Relaxed crystal structures

Ca2CuFeO3S (P4/nmm), relaxed in r2SCAN:
{"group": "P4/nmm", "origin": 2, "cell": {"a": 3.801, "c": 14.95}, "sites": [["Ca", "2c", 0.25, 0.25, 0.1894], ["Ca", "2c", 0.25, 0.25, 0.4137], ["Cu", "2a", 0.75, 0.25, 0], ["Fe", "2c", 0.25, 0.25, 0.6894], ["O", "2c", 0.25, 0.25, 0.5629], ["O", "4f", 0.75, 0.25, 0.2877], ["S", "2c", 0.25, 0.25, 0.9027]]}

Cs2Fe2AuO3 (R32), relaxed in r2SCAN:
{"group": "R32", "cell": {"a": 5.936, "c": 17.943}, "sites": [["Cs", "6c", 0, 0, 0.3944], ["Fe", "6c", 0, 0, 0.1482], ["Au", "3a", 0, 0, 0], ["O", "9e", 0.5939, 0, 0.5]]}

Cs2Fe2AuO3 (P63), relaxed in r2SCAN:
{"group": "P6_3", "cell": {"a": 5.924, "c": 12.518}, "sites": [["Fe", "2a", 0, 0, 0.272], ["Au", "2a", 0, 0, 0.4798], ["Fe", "2b", "1/3", "2/3", 0.2435], ["Cs", "2b", "1/3", "2/3", 0.5935], ["Cs", "2b", "1/3", "2/3", 0.8992], ["O", "6c", 0.2636, 0.3298, 0.2432]]}

Cu2FeGaS4 (P2221), relaxed in r2SCAN:
{"group": "P222_1", "cell": {"a": 10.495, "b": 5.3, "c": 5.278}, "sites": [["Fe", "2a", 0.1214, 0, 0], ["Cu", "2a", 0.6266, 0, 0], ["Ga", "2b", 0.3734, 0.5, 0], ["Cu", "2b", 0.8756, 0.5, 0], ["S", "2c", 0, 0.7538, 0.25], ["S", "2d", 0.5, 0.7512, 0.25], ["S", "4e", 0.2487, 0.2485, 0.2487]]}

Li4Zn2Fe3S7 (C2), relaxed in r2SCAN:
{"group": "C2", "cell": {"a": 12.272, "b": 5.698, "c": 8.342, "beta": 96.23}, "sites": [["Fe", "2a", 0, 0, 0], ["Fe", "4c", 0.2129, -0.0243, 0.1352], ["Li", "4c", 0.9256, -0.0042, 0.3177], ["Li", "4c", 0.9379, 0.4965, 0.2509], ["Zn", "4c", 0.1538, 0.4982, 0.4237], ["S", "4c", 0.8504, 0.219, 0.0709], ["S", "4c", 0.0748, 0.765, 0.2209], ["S", "4c", 0.2808, 0.2211, 0.3512], ["S", "2b", 0, 0.2932, 0.5]]}

Cs2FeGaS4 (C2/m), relaxed in r2SCAN:
{"group": "C2/m", "cell": {"a": 13.259, "b": 7.223, "c": 11.439, "beta": 115.66}, "sites": [["Fe", "4i", -0.0004, 0, 0.1182], ["Ga", "4i", -0.0004, 0, 0.372], ["Cs", "4i", 0.3267, 0, 0.1649], ["Cs", "4i", 0.3184, 0, 0.6588], ["S", "4g", 0, 0.2441, 0], ["S", "4h", 0, 0.2429, 0.5], ["S", "4i", 0.1474, 0, 0.3196], ["S", "4i", 0.8516, 0, 0.1712]]}

Cs2AgFe2O3 (P63/m), relaxed in r2SCAN:
{"group": "P6_3/m", "cell": {"a": 6.007, "c": 11.501}, "sites": [["Cs", "4f", "1/3", "2/3", 0.5892], ["Ag", "2b", 0, 0, 0], ["Fe", "2a", 0, 0, 0.25], ["Fe", "2c", "1/3", "2/3", 0.25], ["O", "6h", 0.0677, 0.3337, 0.25]]}

K3Fe4Au3O6 (C2), relaxed in r2SCAN:
{"group": "C2", "cell": {"a": 7.655, "b": 7.184, "c": 10.087, "beta": 97.74}, "sites": [["K", "2a", 0, 0, 0], ["K", "4c", 0.2289, 0.7558, 0.7734], ["Fe", "2a", 0, 0.5134, 0], ["Fe", "2b", 0, 0.3223, 0.5], ["Fe", "4c", 0.2212, 0.2612, 0.7917], ["Au", "2b", 0, 0.964, 0.5], ["Au", "4c", 0.1762, 0.6462, 0.4615], ["O", "4c", 0.0244, 0.3277, 0.6785], ["O", "4c", 0.0715, 0.6605, 0.1481], ["O", "4c", 0.1724, 0.3549, 0.9514]]}

KNaFe2AuO3 (C2), relaxed in r2SCAN:
{"group": "C2", "cell": {"a": 8.009, "b": 7.471, "c": 9.457, "beta": 97.67}, "sites": [["Na", "2a", 0, -0.0516, 0], ["Na", "2b", 0, 1, 0.5], ["K", "4c", 0.243, 0.7467, 0.7889], ["Fe", "2a", 0, 0.5439, 0], ["Fe", "2b", 0, 0.3669, 0.5], ["Fe", "4c", 0.2164, 0.2718, 0.7905], ["Au", "4c", 0.1556, 0.6528, 0.4437], ["O", "4c", 0.0197, 0.2466, 0.6697], ["O", "4c", 0.0681, 0.7044, 0.1477], ["O", "4c", 0.1801, 0.4141, 0.9454]]}
